Relaxed structures: Y2STe2

In Y2STe2, every S atom was replaced by O or Se. Each began in the structure of Y2STe2, and the atoms and the lattice relaxed within its symmetry.

Y2STe2 (P-6m2), relaxed in r2SCAN (VASP):
{"group": "P-6m2", "cell": {"a": 4.472, "c": 9.819}, "sites": [["S", "1b", 0, 0, 0.5], ["Te", "2i", "2/3", "1/3", 0.1837], ["Y", "1c", "1/3", "2/3", 0], ["Y", "1f", "2/3", "1/3", 0.5]]}

Y2SeTe2 (P-6m2), relaxed in PBE (VASP):
{"group": "P-6m2", "cell": {"a": 4.612, "c": 9.796}, "sites": [["Se", "1b", 0, 0, 0.5], ["Te", "2i", "2/3", "1/3", 0.1814], ["Y", "1c", "1/3", "2/3", 0], ["Y", "1f", "2/3", "1/3", 0.5]]}

Y2SeTe2 (P-6m2), relaxed in r2SCAN (VASP):
{"group": "P-6m2", "cell": {"a": 4.598, "c": 9.785}, "sites": [["Se", "1b", 0, 0, 0.5], ["Te", "2i", "2/3", "1/3", 0.1818], ["Y", "1c", "1/3", "2/3", 0], ["Y", "1f", "2/3", "1/3", 0.5]]}

Y2SeTe2 (P-6m2), held on the lattice of Y2STe2, relaxed in PBE (VASP):
{"group": "P-6m2", "cell": {"a": 4.479, "c": 9.837}, "sites": [["Se", "1b", 0, 0, 0.5], ["Te", "2i", "2/3", "1/3", 0.1833], ["Y", "1c", "1/3", "2/3", 0], ["Y", "1f", "2/3", "1/3", 0.5]]}

Y2SeTe2 (P-6m2), held on the lattice of Y2STe2, relaxed in r2SCAN (VASP):
{"group": "P-6m2", "cell": {"a": 4.471, "c": 9.816}, "sites": [["Se", "1b", 0, 0, 0.5], ["Te", "2i", "2/3", "1/3", 0.1836], ["Y", "1c", "1/3", "2/3", 0], ["Y", "1f", "2/3", "1/3", 0.5]]}
